Relaxed surfaces of Rh2Mo3O12 (R-3)

Miller indices refer to the conventional cell with roughly a = 9.2 Å, c = 23.6 Å. A slab's termination, or an adsorbate's site, needn't be the most stable one. Unless it was free, the lattice is the bulk crystal's, which may come from another functional.

A (01-12) slab with H added as an adsorbate (HMo12O48Rh8), relaxed in r2SCAN+U with the first 20 atoms held:
69
Lattice="9.1533 0 0 0 9.4854 0 0 0 27.8452" pbc="T T F"
O 5.846 2.363 6.147
O 8.745 6.132 6.34
O 6.131 6.676 7.275
O 5.542 9.379 7.551
Mo 5.93 1.643 7.672
Mo 7.788 6.141 7.731
Rh 4.642 7.704 8.006
O 1.261 1.495 8.142
O 3.696 5.979 8.235
O 7.61 1.725 8.293
Rh 9.107 2.985 8.282
O 1.466 4.267 8.294
O 7.782 4.472 8.464
O 3.01 8.75 8.481
O 4.765 2.529 8.745
O 8.479 7.263 8.936
Mo 2.57 5.176 9.333
Mo 2.009 0.426 9.351
O 5.133 7.661 9.858
O 9.114 2.932 10.182
O 1.672 6.4 10.247
O 0.788 9.102 10.328
O 2.971 1.362 10.513
O 3.396 4.127 10.503
Rh 4.551 2.522 10.713
Rh 0.018 7.357 10.781
O 5.655 0.868 10.858
O 6.215 3.625 10.88
Mo 7.926 3.887 11.203
O 8.305 5.611 11.23
Mo 5.819 8.633 11.209
O 7.533 8.299 11.391
O 0.818 7.608 12.58
O 4.249 2.509 12.707
O 4.936 8.176 12.669
O 8.308 3.213 12.772
O 1.573 2.52 13.92
Mo 3.258 2.027 14.09
O 0.791 5.181 14.066
Mo 1.27 6.872 14.103
O 3.234 0.239 14.262
O 3.016 6.966 14.408
Rh 9.105 3.459 14.568
Rh 4.528 8.26 14.612
O 5.977 0.122 14.847
O 5.828 6.78 15.034
O 8.336 1.719 15.112
O 7.422 4.383 15.083
O 0.298 7.778 15.316
O 3.942 2.776 15.526
Mo 7.078 0.882 16.026
Mo 6.583 5.573 16.085
O 0.718 3.73 16.366
O 4.072 8.405 16.539
O 6.184 2.002 17.049
O 5.401 4.743 17.106
O 7.791 6.35 17.14
O 7.752 9.131 17.111
Rh 0.03 7.752 17.236
Rh 4.518 2.998 17.512
O 1.491 6.402 17.47
O 1.425 9.164 17.511
Mo 1.346 4.601 17.789
Mo 3.152 9.113 17.853
O 3.677 1.273 18.099
O 2.971 3.999 18.234
O 0.312 4.358 19.11
H 3.344 7.199 19.391
O 3.475 8.158 19.426

A (01-12) slab with H added as an adsorbate (HMo12O48Rh8, net moment 1 μB), relaxed in r2SCAN+U with the first 20 atoms held:
69
Lattice="9.1533 0 0 0 9.4854 0 0 0 27.8452" pbc="T T F"
O 5.846 2.363 6.147
O 8.745 6.132 6.34
O 6.131 6.676 7.275
O 5.542 9.379 7.551
Mo 5.93 1.643 7.672
Mo 7.788 6.141 7.731
Rh 4.642 7.704 8.006
O 1.261 1.495 8.142
O 3.696 5.979 8.235
O 7.61 1.725 8.293
Rh 9.107 2.985 8.282
O 1.466 4.267 8.294
O 7.782 4.472 8.464
O 3.01 8.75 8.481
O 4.765 2.529 8.745
O 8.479 7.263 8.936
Mo 2.57 5.176 9.333
Mo 2.009 0.426 9.351
O 5.133 7.661 9.858
O 9.114 2.932 10.182
O 1.673 6.397 10.246
O 0.785 9.103 10.322
O 2.974 1.356 10.516
O 3.391 4.125 10.508
Rh 4.549 2.523 10.716
Rh 0.021 7.359 10.779
O 5.667 0.877 10.857
O 6.208 3.636 10.884
Mo 7.923 3.888 11.199
O 8.307 5.61 11.233
Mo 5.833 8.638 11.201
O 7.544 8.31 11.376
O 0.828 7.628 12.562
O 4.233 2.488 12.736
O 4.976 8.177 12.672
O 8.303 3.182 12.757
O 0.865 5.085 13.906
O 1.593 2.463 13.956
Mo 1.326 6.792 14.03
Mo 3.269 1.977 14.121
O 3.217 0.2 14.221
O 3.098 6.874 14.29
Rh 9.12 3.452 14.537
Rh 4.515 8.224 14.598
O 5.912 0.149 14.884
O 8.316 1.727 15.129
O 7.471 4.424 15.055
O 5.829 6.781 15.057
O 0.463 7.565 15.329
O 3.948 2.665 15.634
Mo 7.076 0.857 16.029
Mo 6.573 5.548 16.085
O 0.756 3.782 16.315
O 3.962 8.331 16.503
O 5.352 4.664 17.047
O 6.206 1.988 17.091
O 7.761 9.095 17.063
O 7.697 6.298 17.219
Rh 9.122 7.679 17.429
Rh 4.503 2.933 17.455
O 1.42 9.042 17.698
O 1.364 6.28 17.838
Mo 1.301 4.473 17.861
Mo 3.156 9.04 17.89
O 3.708 1.212 18.095
O 2.973 3.89 18.225
O 0.261 3.979 19.106
O 3.586 8.049 19.408
H 3.204 7.158 19.454

A (01-12) slab with H added as an adsorbate (HMo12O48Rh8, net moment 1 μB), relaxed in r2SCAN+U with the first 20 atoms held:
69
Lattice="9.1533 0 0 0 9.4854 0 0 0 27.8452" pbc="T T F"
O 5.846 2.363 6.147
O 8.745 6.132 6.34
O 6.131 6.676 7.275
O 5.542 9.379 7.551
Mo 5.93 1.643 7.672
Mo 7.788 6.141 7.731
Rh 4.642 7.704 8.006
O 1.261 1.495 8.142
O 3.696 5.979 8.235
O 7.61 1.725 8.293
Rh 9.107 2.985 8.282
O 1.466 4.267 8.294
O 7.782 4.472 8.464
O 3.01 8.75 8.481
O 4.765 2.529 8.745
O 8.479 7.263 8.936
Mo 2.57 5.176 9.333
Mo 2.009 0.426 9.351
O 5.133 7.661 9.858
O 9.114 2.932 10.182
O 1.673 6.402 10.241
O 0.786 9.106 10.327
O 2.98 1.355 10.514
O 3.395 4.125 10.505
Rh 4.56 2.52 10.709
O 5.676 0.874 10.839
Rh 0.02 7.362 10.784
O 6.216 3.636 10.879
Mo 7.928 3.894 11.196
O 8.312 5.613 11.221
Mo 5.82 8.635 11.206
O 7.529 8.287 11.409
O 0.84 7.6 12.574
O 4.896 8.192 12.638
O 4.296 2.492 12.724
O 8.299 3.219 12.774
O 1.593 2.338 13.795
O 1.085 5.005 13.825
Mo 1.323 6.758 14.044
Mo 3.304 2.043 14.106
O 3.449 0.316 14.442
Rh 0.083 3.438 14.486
O 3.024 7.042 14.496
Rh 4.627 8.217 14.63
O 6.215 9.419 14.76
O 5.809 6.643 14.892
O 8.352 1.776 15.102
O 7.734 4.535 15.17
O 0.247 7.314 15.301
O 3.853 2.972 15.551
Mo 7.169 0.812 15.973
Mo 6.629 5.592 16.064
O 0.969 3.63 16.25
O 4.434 8.299 16.601
O 6.098 1.863 16.929
O 5.493 4.611 16.996
O 7.987 9.242 17.122
O 7.496 6.51 17.298
Rh 4.515 2.93 17.359
Rh 9.125 7.639 17.431
O 1.612 8.761 17.456
Mo 1.348 4.292 17.822
Mo 3.329 9.018 17.839
O 1.001 5.995 17.926
O 3.565 1.331 17.991
O 3.067 4.074 18.107
O 0.323 3.433 19.13
O 3.686 8.293 19.326
H 0.466 2.508 19.368

A (01-12) slab with H added as an adsorbate (HMo12O48Rh8, net moment 1 μB), relaxed in r2SCAN+U with the first 20 atoms held:
69
Lattice="9.1533 0 0 0 9.4854 0 0 0 27.8452" pbc="T T F"
O 5.846 2.363 6.147
O 8.745 6.132 6.34
O 6.131 6.676 7.275
O 5.542 9.379 7.551
Mo 5.93 1.643 7.672
Mo 7.788 6.141 7.731
Rh 4.642 7.704 8.006
O 1.261 1.495 8.142
O 3.696 5.979 8.235
O 7.61 1.725 8.293
Rh 9.107 2.985 8.282
O 1.466 4.267 8.294
O 7.782 4.472 8.464
O 3.01 8.75 8.481
O 4.765 2.529 8.745
O 8.479 7.263 8.936
Mo 2.57 5.176 9.333
Mo 2.009 0.426 9.351
O 5.133 7.661 9.858
O 9.114 2.932 10.182
O 1.674 6.391 10.261
O 0.796 9.096 10.332
O 2.96 1.368 10.516
O 3.399 4.13 10.498
Rh 4.541 2.526 10.719
Rh 0.02 7.357 10.787
O 5.623 0.862 10.908
O 6.206 3.631 10.865
Mo 7.914 3.889 11.189
O 8.296 5.612 11.234
Mo 5.829 8.621 11.209
O 7.551 8.322 11.377
O 0.818 7.621 12.608
O 4.208 2.561 12.705
O 4.99 8.061 12.653
O 8.267 3.187 12.758
O 0.971 5.064 13.814
O 1.483 2.399 13.856
O 3.195 0.146 14.023
Mo 3.187 1.942 14.018
Mo 1.327 6.77 14.054
O 3.055 6.925 14.415
Rh 9.122 3.494 14.499
Rh 4.521 8.277 14.573
O 5.917 0.212 14.713
O 7.542 4.594 15.023
O 8.229 1.856 15.154
O 5.854 6.885 15.192
O 0.324 7.378 15.414
O 3.799 2.556 15.526
Mo 6.999 0.888 15.957
Mo 6.621 5.611 16.139
O 0.803 3.916 16.252
O 4.047 8.571 16.466
O 7.696 9.038 16.914
O 5.471 4.625 17.032
O 6.108 1.873 17.104
Rh 9.123 7.766 17.249
O 7.782 6.29 17.342
O 1.296 9.272 17.268
Rh 4.512 2.94 17.586
Mo 3.025 9.19 17.78
Mo 1.292 4.471 17.853
O 1.384 6.423 17.919
O 2.934 3.971 18.2
O 3.583 1.307 18.301
H 2.107 6.902 18.46
O 0.272 3.852 19.046
O 3.063 8.015 19.058

A (01-12) slab with H added as an adsorbate (HMo12O48Rh8, net moment 1 μB), relaxed in r2SCAN+U with the first 20 atoms held:
69
Lattice="9.1533 0 0 0 9.4854 0 0 0 27.8452" pbc="T T F"
O 5.846 2.363 6.147
O 8.745 6.132 6.34
O 6.131 6.676 7.275
O 5.542 9.379 7.551
Mo 5.93 1.643 7.672
Mo 7.788 6.141 7.731
Rh 4.642 7.704 8.006
O 1.261 1.495 8.142
O 3.696 5.979 8.235
O 7.61 1.725 8.293
Rh 9.107 2.985 8.282
O 1.466 4.267 8.294
O 7.782 4.472 8.464
O 3.01 8.75 8.481
O 4.765 2.529 8.745
O 8.479 7.263 8.936
Mo 2.57 5.176 9.333
Mo 2.009 0.426 9.351
O 5.133 7.661 9.858
O 9.114 2.932 10.182
O 1.667 6.404 10.235
O 0.792 9.103 10.339
O 2.988 1.353 10.501
O 3.391 4.12 10.505
Rh 4.566 2.513 10.697
O 5.709 0.883 10.77
Rh 0.014 7.354 10.784
O 6.222 3.621 10.889
Mo 7.933 3.888 11.21
O 8.302 5.612 11.217
Mo 5.81 8.66 11.202
O 7.512 8.275 11.424
O 0.833 7.547 12.577
O 4.294 2.413 12.675
O 4.86 8.364 12.659
O 8.334 3.248 12.787
O 1.606 2.568 13.911
Mo 3.314 2.156 14.115
O 0.795 5.233 14.163
Mo 1.245 6.932 14.157
O 2.971 7.166 14.444
Rh 9.135 3.476 14.592
O 3.342 0.434 14.691
Rh 4.587 8.339 14.662
O 5.851 6.788 14.849
O 6.088 0.121 14.859
O 8.451 1.692 15.115
O 7.447 4.394 15.127
O 0.082 7.986 15.128
O 3.975 3.182 15.353
Mo 7.114 0.969 16.036
Mo 6.594 5.666 16.011
H 1.195 0.459 16.209
O 0.709 3.651 16.423
O 4.362 8.279 16.64
O 6.21 2.172 16.931
O 1.436 6.496 16.851
Rh 9.136 7.877 17.028
O 1.372 9.384 16.984
O 5.447 4.939 17.124
O 7.767 6.503 17.07
O 7.739 9.279 17.225
Rh 4.571 3.196 17.448
Mo 1.401 4.805 17.608
Mo 3.22 9.252 17.611
O 3.696 1.444 17.767
O 3.01 4.238 18.106
O 0.43 4.85 18.99
O 3.141 8.564 19.141

A (01-12) slab with H added as an adsorbate (HMo12O48Rh8, net moment 1 μB), relaxed in r2SCAN+U with the first 20 atoms held:
69
Lattice="9.1533 0 0 0 9.4854 0 0 0 27.8452" pbc="T T F"
O 5.846 2.363 6.147
O 8.745 6.132 6.34
O 6.131 6.676 7.275
O 5.542 9.379 7.551
Mo 5.93 1.643 7.672
Mo 7.788 6.141 7.731
Rh 4.642 7.704 8.006
O 1.261 1.495 8.142
O 3.696 5.979 8.235
O 7.61 1.725 8.293
Rh 9.107 2.985 8.282
O 1.466 4.267 8.294
O 7.782 4.472 8.464
O 3.01 8.75 8.481
O 4.765 2.529 8.745
O 8.479 7.263 8.936
Mo 2.57 5.176 9.333
Mo 2.009 0.426 9.351
O 5.133 7.661 9.858
O 9.114 2.932 10.182
O 1.67 6.402 10.241
O 0.789 9.103 10.333
O 2.977 1.36 10.508
O 3.396 4.126 10.502
Rh 4.557 2.518 10.709
O 5.671 0.871 10.832
Rh 0.015 7.357 10.779
O 6.224 3.619 10.889
Mo 7.932 3.889 11.206
O 8.304 5.612 11.217
Mo 5.812 8.638 11.213
O 7.524 8.284 11.411
O 0.826 7.577 12.578
O 4.277 2.489 12.693
O 4.905 8.231 12.667
O 8.326 3.241 12.788
O 1.559 2.463 13.853
Mo 3.273 2.065 14.087
O 0.906 5.143 14.083
Mo 1.267 6.866 14.111
O 3.352 0.313 14.437
O 2.972 7.075 14.513
Rh 9.148 3.443 14.559
Rh 4.58 8.26 14.668
O 6.091 0.03 14.867
O 5.841 6.732 14.985
O 8.34 1.723 15.079
O 7.521 4.425 15.147
O 0.137 7.691 15.268
O 3.889 2.956 15.451
Mo 7.124 0.873 16.036
Mo 6.609 5.599 16.105
O 0.758 3.628 16.391
O 4.326 8.294 16.629
O 6.201 1.992 17.028
O 5.476 4.744 17.139
O 7.745 6.412 17.226
Rh 0.049 7.766 17.172
O 1.498 9.103 17.196
O 7.869 9.201 17.177
O 1.401 6.277 17.343
Rh 4.572 3.009 17.522
Mo 1.368 4.556 17.744
Mo 3.203 9.106 17.787
O 3.648 1.331 18.031
O 2.985 4.055 18.112
O 0.283 4.255 19.235
O 3.291 8.277 19.267
H 0.617 3.896 20.064
